Computed properties of Nb3VAs4Te4 (C2)

Nb3VAs4Te4 was built from NbAsTe (Immm; itself a constructed crystal) by replacing 25% of the Nb by V in an ordered pattern.

r2SCAN: meta-GGA DFT (VASP), gave the structure
PBEsol: plane-wave DFT (Quantum ESPRESSO), relaxed for itself
PET-OMat-S: machine-learned potential, relaxed for itself

Computing times, on virtual CPUs of a shared AMD EPYC server
Method | k-points | One run
r2SCAN (VASP) | 5×5×5 | not given
PBEsol (Quantum ESPRESSO) | 5×5×5 | 5.3 min on 16 CPUs
HSE06 (VASP) | 3×3×3 | not given
PET-OMat-S | n/a | under 1 s on 1 CPU
PBEsol+DMFT (w2dynamics) | 6×6×6 | not given
One run is the wall time to compute the 12-atom cell from scratch, at fixed geometry with those k-points, plus any analysis of its bands, orbitals and charges, which differs between methods. DMFT's k-points and times are for primitive cells, which can have fewer atoms, and one run covers its bands and all the iterations of its loop.

r2SCAN tends to overstate a metal's moments. The density of states is a broadened average over interpolated bands, and can be 20% or more from the value at the Fermi level itself. The spins were started parallel, and another order may lie lower.

The crystal is monoclinic (C2). Its primitive cell in extended XYZ format, in Å:
12
Lattice="3.6434 5.448 0 3.6452 -5.4493 0 -1.8217 -2.724 -6.4249" pbc="T T T"
As 1.834 -6.747 -6.41
As 1.811 -1.287 -6.404
As 1.834 -4.162 -6.404
As 1.811 1.297 -6.41
V 1.823 -2.725 -1.63
Nb 1.822 2.724 -1.533
Nb 0 0 -4.869
Nb 3.644 -0.001 -4.928
Te 3.618 -2.721 -3.747
Te 0.027 -2.729 -3.747
Te 5.457 -0.03 -2.659
Te 1.832 0.028 -2.659

Formation energy (eV/atom): r2SCAN gives −0.485, PBEsol gives −0.437, PET-OMat-S gives −0.436
Spin moment per atom (μB): r2SCAN gives 0.17, PBEsol gives 0.09
Volume per atom (Å³): r2SCAN gives 21.26, PBEsol gives 20.15, PET-OMat-S gives 20.63
Bulk modulus (GPa): PET-OMat-S gives 84
Density of states within 0.4 eV of E_F (states/eV per atom): r2SCAN gives 0.46, PBEsol gives 0.73

It has no band gap in r2SCAN, and the states at the Fermi level are mainly Nb d and V d. Dynamical mean-field theory (PBEsol+DMFT in w2dynamics; U = 3 eV and J = 0.48 eV on Nb d; U = 4.9 eV and J = 0.64 eV on V d; a static U of 2 eV on As p and 2 eV on Te p) describes the paramagnet at 600 K. Such results depend on U and J, and some true Mott insulators stay metals. The paramagnet is a bad metal, in which d electrons of V scatter too strongly to form quasiparticles, so it has no mass enhancement. It has unscreened d moments of up to 1.9 μB.

At 0 K, PET-OMat-S finds no imaginary vibration in a supercell of 48 atoms. Its r2SCAN energy of mixing from NbAsTe and VAsTe in the Immm structure is −13 meV/atom.